Relaxed crystal structures

Zr5Sb3Se (P63/mcm), relaxed in r2SCAN:
{"group": "P6_3/mcm", "cell": {"a": 8.567, "c": 6.1}, "sites": [["Zr", "4d", "1/3", "2/3", 0], ["Zr", "6g", 0.2636, 0, 0.25], ["Sb", "6g", 0.6056, 0, 0.25], ["Se", "2b", 0, 0, 0]]}

La3ZrSb5 (P63/mcm), relaxed in r2SCAN:
{"group": "P6_3/mcm", "cell": {"a": 9.682, "c": 6.41}, "sites": [["Sb", "4d", "1/3", "2/3", 0], ["Sb", "6g", 0.2577, 0, 0.25], ["La", "6g", 0.6177, 0, 0.25], ["Zr", "2b", 0, 0, 0]]}

U3ZrSb5 (P63/mcm), relaxed in r2SCAN:
{"group": "P6_3/mcm", "cell": {"a": 9.389, "c": 6.243}, "sites": [["Sb", "4d", "1/3", "2/3", 0], ["Sb", "6g", 0.2681, 0, 0.25], ["U", "6g", 0.6131, 0, 0.25], ["Zr", "2b", 0, 0, 0]]}

U3TiSb5 (P63/mcm), relaxed in r2SCAN:
{"group": "P6_3/mcm", "cell": {"a": 9.297, "c": 6.165}, "sites": [["Sb", "4d", "1/3", "2/3", 0], ["Sb", "6g", 0.2581, 0, 0.25], ["U", "6g", 0.6149, 0, 0.25], ["Ti", "2b", 0, 0, 0]]}

U3HfSb5 (P63/mcm), relaxed in r2SCAN:
{"group": "P6_3/mcm", "cell": {"a": 9.376, "c": 6.229}, "sites": [["Sb", "4d", "1/3", "2/3", 0], ["Sb", "6g", 0.2658, 0, 0.25], ["U", "6g", 0.613, 0, 0.25], ["Hf", "2b", 0, 0, 0]]}

U3MnSb5 (P63/mcm), relaxed in r2SCAN:
{"group": "P6_3/mcm", "cell": {"a": 9.321, "c": 6.145}, "sites": [["Sb", "4d", "1/3", "2/3", 0], ["Sb", "6g", 0.2602, 0, 0.25], ["U", "6g", 0.615, 0, 0.25], ["Mn", "2b", 0, 0, 0]]}

U3NbSb5 (P63/mcm), relaxed in r2SCAN:
{"group": "P6_3/mcm", "cell": {"a": 9.332, "c": 6.138}, "sites": [["Sb", "4d", "1/3", "2/3", 0], ["Sb", "6g", 0.2631, 0, 0.25], ["U", "6g", 0.6172, 0, 0.25], ["Nb", "2b", 0, 0, 0]]}

U3NbSb5 (P63/mcm), relaxed in PBEsol:
{"group": "P6_3/mcm", "cell": {"a": 9.002, "c": 5.999}, "sites": [["Sb", "4d", "1/3", "2/3", 0], ["Sb", "6g", 0.269, 0, 0.25], ["U", "6g", 0.6149, 0, 0.25], ["Nb", "2b", 0, 0, 0]]}

Y3ZrSb5 (P63/mcm), relaxed in r2SCAN:
{"group": "P6_3/mcm", "cell": {"a": 9.345, "c": 6.234}, "sites": [["Sb", "4d", "1/3", "2/3", 0], ["Sb", "6g", 0.268, 0, 0.25], ["Y", "6g", 0.618, 0, 0.25], ["Zr", "2b", 0, 0, 0]]}
